Relaxed surfaces of Sm3TaO4Br6 (P63/m)

Miller indices refer to the conventional cell with roughly a = 13.5 Å, c = 3.9 Å. A slab's termination, or an adsorbate's site, needn't be the most stable one. Unless it was free, the lattice is the bulk crystal's, which may come from another functional.

A (10-10) slab (12 Br, 8 O, 6 Sm and 2 Ta atoms), relaxed in r2SCAN+rVV10:
28
Lattice="3.9236 0 0 0 13.2826 0 0 0 28.6605" pbc="T T F"
Br 2.943 7.916 8.036
Br 2.943 3.094 9.81
Sm 0.981 8.63 10.088
Br 2.943 10.905 10.091
O 2.943 7.817 11.092
Br 0.981 0.313 11.298
Sm 0.981 3.537 11.93
O 2.943 4.759 12.292
O 0.981 6.56 12.383
Ta 2.943 6.632 12.552
Br 0.981 9.867 12.88
Sm 2.943 12.215 13.047
Br 2.943 1.984 13.686
O 2.943 7.328 14.316
O 0.981 12.596 14.344
Br 0.981 4.657 14.974
Sm 0.981 7.709 15.614
Br 2.943 10.057 15.78
Ta 0.981 0.01 16.109
O 2.943 0.081 16.277
O 0.981 1.883 16.369
Sm 2.943 3.104 16.73
Br 2.943 6.328 17.362
O 0.981 12.107 17.568
Br 0.981 9.019 18.57
Sm 2.943 11.294 18.573
Br 0.981 3.548 18.85
Br 0.981 12.008 20.625

A (11-20) slab (24 Br, 16 O, 12 Sm and 4 Ta atoms), relaxed in r2SCAN+rVV10:
56
Lattice="3.9236 0 0 0 23.0062 0 0 0 31.394" pbc="T T F"
Br 0.981 6.945 7.743
Br 0.981 10.5 8.469
Br 2.943 13.7 8.591
Br 2.943 18.354 9.094
Sm 2.943 8.379 9.366
O 0.981 8.008 10.621
Sm 0.981 12.815 10.581
Sm 0.981 18.036 11.237
Br 2.943 10.586 11.449
O 2.943 13.574 11.558
Br 0.981 3.28 11.83
O 2.943 16.864 11.779
O 0.981 15.147 12.336
Br 2.943 20.021 12.321
O 2.943 7.477 12.372
Ta 0.981 7.67 12.478
Ta 2.943 15.159 12.571
O 0.981 5.927 13.202
Sm 2.943 4.711 13.469
O 0.981 9.111 13.707
Br 0.981 12.259 13.873
Br 0.981 17.797 14.336
Br 2.943 1.677 14.53
O 2.943 14.984 14.455
Sm 2.943 10.075 14.64
Br 0.981 21.744 14.658
Br 2.943 7.203 15.602
Sm 2.943 19.767 15.597
Br 0.981 4.3 15.792
Sm 0.981 14.742 15.797
Br 2.943 12.765 16.736
Sm 0.981 1.428 16.754
Br 0.981 9.827 16.864
O 0.981 19.525 16.939
Br 2.943 16.712 17.058
Br 2.943 22.25 17.521
O 2.943 2.392 17.687
Sm 0.981 6.792 17.925
O 2.943 5.576 18.192
Ta 0.981 19.35 18.823
Ta 2.943 3.833 18.916
O 0.981 4.026 19.022
Br 0.981 14.488 19.073
O 2.943 19.363 19.058
Br 2.943 8.223 19.564
O 0.981 17.645 19.615
O 0.981 20.935 19.836
Br 0.981 0.917 19.945
Sm 2.943 16.473 20.157
O 2.943 3.495 20.773
Sm 2.943 21.695 20.813
Sm 0.981 3.124 22.028
Br 0.981 16.156 22.3
Br 0.981 20.81 22.803
Br 2.943 1.003 22.925
Br 2.943 4.558 23.651

A (10-10) slab (24 Br, 16 O, 12 Sm and 4 Ta atoms), relaxed in r2SCAN+rVV10 with the first 32 atoms held:
56
Lattice="3.9236 0 0 0 13.2826 0 0 0 40.1636" pbc="T T F"
Br 2.943 1.995 13.732
O 2.943 7.361 14.165
O 0.981 12.563 14.496
Br 0.981 4.646 14.929
Sm 0.981 7.762 15.372
Br 2.943 10.106 15.778
Ta 0.981 0 16.247
O 2.943 0 16.247
O 0.981 1.877 16.5
Sm 2.943 3.123 16.756
Br 2.943 6.517 17.185
O 0.981 12.125 17.747
Br 0.981 9.088 18.526
Br 0.981 4.071 18.741
Sm 2.943 11.281 18.698
Br 2.943 1.181 19.233
Br 0.981 12.101 20.931
Br 2.943 9.212 21.423
Sm 0.981 2.002 21.466
Br 2.943 4.195 21.638
O 2.943 1.157 22.417
Br 0.981 6.765 22.979
Sm 0.981 10.159 23.408
O 2.943 11.406 23.663
O 0.981 0 23.916
Ta 2.943 0 23.916
Br 0.981 3.176 24.386
Sm 2.943 5.52 24.791
Br 2.943 8.636 25.235
O 2.943 0.72 25.668
O 0.981 5.922 25.999
Br 0.981 11.288 26.432
Br 2.943 7.953 7.904
Br 2.943 2.906 9.823
Sm 0.981 8.66 9.956
Br 2.943 10.889 10.038
O 2.943 7.776 10.956
Br 0.981 0.22 11.445
Sm 0.981 3.464 11.91
O 2.943 4.728 12.189
O 0.981 6.553 12.333
Ta 2.943 6.608 12.423
Br 0.981 9.851 12.858
Sm 2.943 12.193 13.26
Sm 0.981 1.09 26.903
Br 2.943 3.432 27.306
Ta 0.981 6.674 27.741
O 2.943 6.729 27.83
O 0.981 8.555 27.974
Sm 2.943 9.819 28.254
Br 2.943 13.062 28.718
O 0.981 5.506 29.208
Br 0.981 2.394 30.125
Sm 2.943 4.623 30.207
Br 0.981 10.377 30.341
Br 0.981 5.33 32.26
